Relaxed structures: P21/c La2SiO5(100) on Pmc21 ScAlN2(110) [wurtzite (10-10)]

2 cells of La2SiO5(100) on 3 of ScAlN2(110), with [001] along [1-10]; the film is strained by −1.3% and −3.2% in the plane and +2.7% along its normal. The learned potential PET-MAD placed the film on the substrate, for up to three pairs of terminations. DFT then relaxed up to 6 Å on each side of the interface, with the rest of the substrate held and the rest of the film rigid, and the same atoms of each slab alone.

The interface (42 Al, 48 La, 84 N, 120 O, 42 Sc and 24 Si atoms), relaxed in r2SCAN+rVV10:
360
Lattice="0 6.7844 0 -14.8017 0 0 0 0 60.48" pbc="T T F"
Sc -12.286 4.677 7.467
Sc -7.352 4.677 7.467
Sc -2.418 4.677 7.467
N -10.398 1.122 7.584
N -5.464 1.122 7.584
N -0.53 1.122 7.584
N -10.305 4.73 7.626
N -5.371 4.73 7.626
N -0.437 4.73 7.626
Al -12.134 1.223 7.948
Al -7.2 1.223 7.948
Al -2.266 1.223 7.948
Al -14.766 6.357 8.432
N -12.867 6.409 8.399
Al -9.832 6.357 8.432
N -7.933 6.409 8.399
Al -4.899 6.357 8.432
N -2.999 6.409 8.399
Sc -9.878 2.88 8.457
Sc -4.944 2.88 8.457
Sc -0.011 2.88 8.457
N -12.638 2.896 8.561
N -7.704 2.896 8.561
N -2.77 2.896 8.561
Sc -12.347 6.293 10.427
Sc -7.413 6.293 10.427
Sc -2.479 6.293 10.427
N -10.195 6.376 10.395
N -5.261 6.376 10.395
N -0.327 6.376 10.395
N -10.365 2.754 10.485
N -5.431 2.754 10.485
N -0.497 2.754 10.485
Al -12.235 2.873 10.479
Al -7.301 2.873 10.479
Al -2.368 2.873 10.479
N -12.832 1.298 11.289
N -7.898 1.298 11.289
N -2.964 1.298 11.289
Al -14.724 1.21 11.359
Al -9.79 1.21 11.359
Al -4.856 1.21 11.359
N -12.644 4.477 11.446
Sc -9.878 4.517 11.401
N -7.71 4.477 11.446
Sc -4.944 4.517 11.401
N -2.776 4.477 11.446
Sc -0.01 4.517 11.401
Sc -12.338 1.184 13.287
N -10.176 1.225 13.263
Sc -7.404 1.184 13.287
N -5.242 1.225 13.263
Sc -2.47 1.184 13.287
N -0.308 1.225 13.263
Al -12.243 4.495 13.332
Al -7.309 4.495 13.332
Al -2.375 4.495 13.332
N -10.364 4.391 13.39
N -5.431 4.391 13.39
N -0.497 4.391 13.39
N -12.831 2.951 14.199
N -7.897 2.951 14.199
N -2.964 2.951 14.199
Al -14.71 2.847 14.257
Al -9.776 2.847 14.257
Al -4.842 2.847 14.257
N -12.643 6.117 14.326
N -7.709 6.117 14.326
N -2.775 6.117 14.326
Sc -9.871 6.158 14.303
Sc -4.937 6.158 14.303
Sc -0.003 6.158 14.303
Sc -12.338 2.81 16.183
Sc -7.404 2.81 16.183
Sc -2.47 2.81 16.183
N -10.176 2.852 16.159
N -5.242 2.852 16.159
N -0.308 2.852 16.159
Al -12.243 6.121 16.228
Al -7.309 6.121 16.228
Al -2.375 6.121 16.228
N -10.364 6.018 16.286
N -5.431 6.018 16.286
N -0.497 6.018 16.286
N -12.831 4.577 17.095
N -7.897 4.577 17.095
N -2.964 4.577 17.095
N -12.643 0.959 17.222
Sc -9.871 1 17.199
N -7.709 0.959 17.222
Sc -4.937 1 17.199
N -2.775 0.959 17.222
Sc -0.003 1 17.199
Al -14.71 4.473 17.154
Al -9.776 4.473 17.154
Al -4.842 4.473 17.154
Al -12.243 0.963 19.125
Al -7.309 0.963 19.125
Al -2.375 0.963 19.125
Sc -12.338 4.436 19.079
Sc -7.404 4.436 19.079
Sc -2.47 4.436 19.079
N -10.176 4.478 19.056
N -5.242 4.478 19.056
N -0.308 4.478 19.056
N -10.364 0.86 19.183
N -5.431 0.86 19.183
N -0.497 0.86 19.183
N -12.831 6.203 19.992
N -7.897 6.203 19.992
N -2.964 6.203 19.992
N -12.643 2.585 20.119
Sc -9.871 2.627 20.095
N -7.709 2.585 20.119
Sc -4.937 2.627 20.095
N -2.775 2.585 20.119
Sc -0.003 2.627 20.095
Al -14.71 6.1 20.05
Al -9.776 6.1 20.05
Al -4.842 6.1 20.05
Al -2.336 2.601 21.94
N -5.301 6.13 21.886
Al -7.37 2.608 22.017
Sc -12.352 6.042 22.013
N -10.2 6.09 21.991
Sc -7.48 6.074 21.96
Sc -2.419 6.055 21.997
N -0.259 6.071 21.978
N -10.346 2.513 22.121
N -5.489 2.532 22.062
N -0.444 2.502 22.081
Al -12.225 2.573 22.064
N -2.988 1.081 22.735
Al -4.855 0.949 22.794
Al -14.67 0.934 22.943
N -7.935 1.048 22.865
N -2.817 4.148 22.894
Sc -4.929 4.332 22.855
Al -9.803 0.946 23.018
N -12.782 1.024 22.975
N -7.798 4.237 22.955
Sc -14.758 4.231 23.073
N -12.581 4.17 23.135
Sc -9.955 4.27 23.13
N -5.21 0.933 24.67
Sc -2.539 1.173 24.693
Sc -7.342 0.842 24.802
N -0.392 0.984 24.767
Al -2.574 4.154 24.8
Al -7.245 4.374 24.766
N -5.356 4.423 24.846
Sc -12.397 0.837 25.014
N -10.075 0.961 25.007
N -0.7 4.012 25.007
Al -12.265 4.18 25.117
N -2.684 5.986 25.227
N -10.294 4.121 25.286
Al -5.247 2.666 25.392
N -7.4 2.721 25.59
Al -14.762 2.51 25.782
N -13.046 5.783 25.835
N -7.653 5.858 25.81
Sc -0.598 5.929 25.814
Sc -4.582 6.09 25.769
Al -9.293 2.577 25.855
N -3.403 2.757 25.872
N -12.915 2.64 26.072
Sc -9.652 5.925 26.211
O -0.827 2.188 27.375
O -9.231 2.172 27.672
O -1.331 5.628 27.847
O -3.959 6.508 27.848
La -3.226 2.066 28.149
O -8.98 5.008 28.098
La -6.654 5.258 28.054
O -10.988 6.587 28.107
La -11.675 2.084 28.228
La -13.409 5.387 28.216
O -6.665 3.048 28.505
Si -2.785 5.567 28.6
Si -7.943 2.085 28.72
O -13.833 0.848 28.849
Si -0.084 2.09 28.809
O -3.636 4.187 28.771
O -7.34 0.579 28.863
Si -10.235 5.436 28.976
O -11.376 4.272 29.053
O -13.983 3.346 29.232
O -1.223 1.965 29.968
O -2.533 5.887 30.209
O -8.451 2.39 30.283
O -4.317 1.944 30.427
O -6.245 5.371 30.476
O -9.908 5.726 30.535
O -11.723 1.922 30.608
O -13.59 5.517 30.673
La -6.29 0.862 31.127
La -4.371 4.219 31.217
La -13.651 0.845 31.429
La -11.797 4.199 31.484
La -0.695 4.504 31.58
La -8.068 4.483 31.722
La -2.612 1.05 31.756
La -9.897 1.097 31.771
O -2.523 3.357 32.482
O -0.721 6.636 32.545
O -13.613 3.015 32.647
O -6.164 3.006 32.641
O -9.947 3.352 32.637
O -7.998 6.723 32.55
O -11.912 6.413 32.679
O -4.505 6.392 32.654
O -10.389 1.028 34.174
O -2.989 1.028 34.174
Si -13.982 3.213 34.235
Si -6.582 3.213 34.235
O -7.698 4.407 34.171
O -0.297 4.407 34.171
Si -11.503 6.607 34.241
Si -4.102 6.607 34.241
O -7.466 1.982 34.835
O -0.065 1.982 34.835
O -10.614 5.389 34.852
O -3.213 5.389 34.852
La -9.78 3.139 35.052
La -2.379 3.139 35.052
La -8.299 6.519 35.053
La -0.899 6.519 35.053
O -12.745 0.034 35.23
O -5.345 0.034 35.23
O -12.748 3.473 35.222
O -5.347 3.473 35.222
O -9.036 1.361 36.88
O -1.635 1.361 36.88
O -9.037 4.707 36.893
O -1.637 4.707 36.893
La -13.485 1.657 37.058
La -6.084 1.657 37.058
La -11.997 5.035 37.06
La -4.596 5.035 37.06
O -11.169 2.786 37.258
O -3.768 2.786 37.258
O -14.315 6.198 37.276
O -6.914 6.198 37.276
O -11.39 0.363 37.939
O -3.99 0.363 37.939
Si -10.279 1.569 37.869
Si -2.878 1.569 37.869
O -14.084 3.771 37.937
O -6.683 3.771 37.937
Si -7.799 4.966 37.876
Si -0.398 4.966 37.876
O -9.877 1.78 39.448
O -2.476 1.78 39.448
O -13.653 1.468 39.536
O -6.252 1.468 39.536
O -11.83 4.869 39.543
O -4.429 4.869 39.543
O -8.192 5.151 39.459
O -0.791 5.151 39.459
La -11.8 0.298 40.416
La -4.399 0.298 40.416
La -13.678 3.686 40.418
La -6.277 3.686 40.418
La -8.104 0.571 40.727
La -0.703 0.571 40.727
La -9.982 3.962 40.731
La -2.582 3.962 40.731
O -8.128 2.793 41.607
O -0.727 2.793 41.607
O -9.952 6.175 41.602
O -2.551 6.175 41.602
O -11.904 2.48 41.697
O -4.503 2.48 41.697
O -13.585 5.892 41.687
O -6.184 5.892 41.687
O -7.698 0.489 43.205
O -0.297 0.489 43.205
O -10.389 3.893 43.209
O -2.989 3.893 43.209
Si -11.503 2.688 43.276
Si -4.102 2.688 43.276
Si -13.982 6.079 43.269
Si -6.582 6.079 43.269
O -10.614 1.471 43.886
O -3.213 1.471 43.886
O -7.466 4.848 43.87
O -0.065 4.848 43.87
La -8.299 2.601 44.088
La -0.899 2.601 44.088
La -9.78 6.005 44.087
La -2.379 6.005 44.087
O -12.745 2.9 44.264
O -5.345 2.9 44.264
O -12.748 6.339 44.257
O -5.347 6.339 44.257
O -9.037 0.789 45.927
O -1.637 0.789 45.927
O -9.036 4.227 45.914
O -1.635 4.227 45.914
La -11.997 1.117 46.094
La -4.596 1.117 46.094
La -13.485 4.522 46.093
La -6.084 4.522 46.093
O -14.315 2.279 46.31
O -6.914 2.279 46.31
O -11.169 5.652 46.292
O -3.768 5.652 46.292
Si -7.799 1.048 46.911
Si -0.398 1.048 46.911
Si -10.279 4.435 46.904
Si -2.878 4.435 46.904
O -11.39 3.229 46.973
O -3.99 3.229 46.973
O -14.084 6.637 46.971
O -6.683 6.637 46.971
O -8.216 1.25 48.476
O -0.815 1.25 48.476
O -9.863 4.642 48.469
O -2.462 4.642 48.469
O -11.799 0.933 48.564
O -4.398 0.933 48.564
O -13.68 4.335 48.56
O -6.279 4.335 48.56
La -11.858 3.163 49.439
La -4.458 3.163 49.439
La -13.621 6.555 49.447
La -6.221 6.555 49.447
La -9.978 0.03 49.78
La -2.577 0.03 49.78
La -8.102 3.422 49.78
La -0.701 3.422 49.78
O -13.744 1.881 50.7
O -6.343 1.881 50.7
O -10.014 2.331 50.654
O -2.613 2.331 50.654
O -11.728 5.267 50.699
O -4.328 5.267 50.699
O -8.065 5.72 50.658
O -0.664 5.72 50.658
O -10.464 0.084 52.226
O -3.063 0.084 52.226
O -7.621 3.471 52.229
O -0.22 3.471 52.229
Si -14 2.175 52.335
Si -6.599 2.175 52.335
Si -11.478 5.567 52.334
Si -4.077 5.567 52.334
La -10.194 2.265 52.945
La -2.793 2.265 52.945
O -7.646 1.128 53.031
O -0.246 1.128 53.031
O -12.547 2.397 52.959
O -5.146 2.397 52.959
O -10.427 4.527 53.035
O -3.026 4.527 53.035
La -7.883 5.653 52.95
La -0.482 5.653 52.95
O -12.934 5.784 52.951
O -5.534 5.784 52.951

The strained slab of P21/c La2SiO5(100) alone (48 La, 120 O and 24 Si atoms), relaxed in r2SCAN+rVV10:
192
Lattice="0 6.7844 0 -14.8017 0 0 0 0 38.4" pbc="T T F"
O -14.136 3.118 6.708
O -6.736 3.117 6.708
O -11.351 6.508 6.705
O -3.95 6.508 6.705
O -9.245 1.871 6.785
O -1.843 1.871 6.785
La -11.598 1.99 6.839
La -4.196 1.99 6.839
O -8.841 5.264 6.786
O -1.439 5.265 6.786
La -13.889 5.384 6.836
La -6.489 5.384 6.836
Si -7.792 2.082 7.421
Si -0.391 2.082 7.42
Si -10.294 5.475 7.42
Si -2.893 5.475 7.42
O -14.156 0.79 7.525
O -6.757 0.789 7.525
O -11.327 4.181 7.526
O -3.925 4.181 7.526
O -11.772 1.939 9.129
O -4.371 1.939 9.129
O -8.04 2.38 9.056
O -0.639 2.38 9.056
O -13.715 5.334 9.128
O -6.314 5.333 9.128
O -10.047 5.777 9.055
O -2.646 5.777 9.055
La -13.68 0.838 9.989
La -6.279 0.838 9.988
La -11.808 4.232 9.986
La -4.407 4.232 9.986
La -9.931 1.095 10.337
La -2.53 1.095 10.337
La -8.158 4.486 10.33
La -0.757 4.486 10.33
O -9.992 3.325 11.194
O -2.591 3.325 11.194
O -8.096 6.711 11.199
O -0.695 6.711 11.199
O -13.567 3.009 11.289
O -6.166 3.009 11.289
O -11.917 6.402 11.294
O -4.516 6.402 11.294
O -10.392 1.029 12.802
O -2.991 1.029 12.802
O -7.7 4.409 12.799
O -0.299 4.409 12.799
Si -13.985 3.215 12.862
Si -6.584 3.215 12.862
Si -11.505 6.608 12.869
Si -4.104 6.608 12.869
O -7.468 1.983 13.463
O -0.068 1.983 13.463
O -10.616 5.391 13.479
O -3.215 5.391 13.479
La -9.782 3.14 13.68
La -2.381 3.14 13.68
La -8.302 6.521 13.681
La -0.901 6.521 13.681
O -12.75 3.474 13.85
O -5.349 3.474 13.85
O -12.748 0.035 13.857
O -5.347 0.035 13.857
O -9.038 1.363 15.507
O -1.638 1.363 15.507
O -9.04 4.709 15.52
O -1.639 4.709 15.52
La -13.487 1.658 15.686
La -6.086 1.658 15.686
La -11.999 5.037 15.688
La -4.599 5.037 15.688
O -11.171 2.787 15.885
O -3.77 2.787 15.885
O -14.317 6.199 15.903
O -6.916 6.199 15.903
Si -10.281 1.57 16.497
Si -2.881 1.57 16.497
Si -7.801 4.968 16.504
Si -0.401 4.968 16.504
O -11.393 0.364 16.566
O -3.992 0.364 16.566
O -14.086 3.773 16.564
O -6.685 3.773 16.564
O -9.879 1.781 18.075
O -2.478 1.781 18.075
O -8.194 5.153 18.087
O -0.793 5.153 18.087
O -13.655 1.47 18.163
O -6.255 1.47 18.163
O -11.832 4.87 18.171
O -4.431 4.87 18.171
La -11.802 0.299 19.044
La -4.401 0.299 19.044
La -13.68 3.687 19.046
La -6.279 3.687 19.046
La -8.106 0.572 19.355
La -0.705 0.572 19.355
La -9.985 3.963 19.359
La -2.584 3.963 19.359
O -8.13 2.794 20.235
O -0.729 2.794 20.235
O -9.954 6.177 20.23
O -2.554 6.177 20.23
O -11.906 2.481 20.325
O -4.505 2.481 20.325
O -13.587 5.894 20.315
O -6.186 5.894 20.315
O -7.7 0.49 21.833
O -0.299 0.49 21.833
O -10.392 3.895 21.836
O -2.991 3.895 21.836
Si -11.505 2.69 21.903
Si -4.104 2.69 21.903
Si -13.985 6.081 21.897
Si -6.584 6.081 21.897
O -10.616 1.472 22.514
O -3.215 1.472 22.514
O -7.468 4.849 22.497
O -0.068 4.849 22.497
La -8.302 2.602 22.715
La -0.901 2.602 22.715
La -9.782 6.006 22.715
La -2.381 6.006 22.715
O -12.748 2.901 22.892
O -5.347 2.901 22.892
O -12.75 6.34 22.884
O -5.349 6.34 22.884
O -9.038 4.229 24.542
O -1.638 4.229 24.542
O -9.04 0.79 24.555
O -1.639 0.79 24.555
La -11.999 1.118 24.722
La -4.599 1.118 24.722
La -13.487 4.524 24.72
La -6.086 4.524 24.72
O -14.317 2.281 24.938
O -6.916 2.281 24.938
O -11.171 5.653 24.92
O -3.77 5.653 24.92
Si -7.801 1.049 25.538
Si -0.401 1.049 25.538
Si -10.281 4.436 25.531
Si -2.881 4.436 25.531
O -11.393 3.23 25.601
O -3.992 3.23 25.601
O -14.086 6.638 25.599
O -6.685 6.638 25.599
O -8.218 1.252 27.104
O -0.818 1.252 27.104
O -9.865 4.643 27.097
O -2.464 4.643 27.097
O -11.801 0.935 27.192
O -4.4 0.935 27.192
O -13.682 4.336 27.187
O -6.281 4.336 27.187
La -11.861 3.165 28.067
La -4.46 3.165 28.067
La -13.624 6.556 28.075
La -6.223 6.556 28.075
La -9.98 0.031 28.408
La -2.579 0.031 28.408
La -8.104 3.424 28.407
La -0.703 3.424 28.407
O -13.746 1.883 29.328
O -6.345 1.883 29.328
O -10.017 2.332 29.282
O -2.616 2.332 29.282
O -11.731 5.268 29.326
O -4.33 5.268 29.326
O -8.067 5.721 29.285
O -0.666 5.721 29.285
O -10.466 0.085 30.853
O -3.065 0.085 30.853
O -7.623 3.473 30.857
O -0.222 3.473 30.857
Si -14.002 2.176 30.963
Si -6.602 2.176 30.963
Si -11.48 5.568 30.962
Si -4.079 5.568 30.962
La -10.196 2.267 31.573
La -2.796 2.267 31.573
O -12.549 2.398 31.586
O -5.148 2.398 31.586
La -7.886 5.655 31.578
La -0.485 5.655 31.578
O -12.937 5.786 31.579
O -5.536 5.786 31.579
O -7.649 1.13 31.659
O -0.248 1.13 31.659
O -10.429 4.528 31.663
O -3.028 4.528 31.663
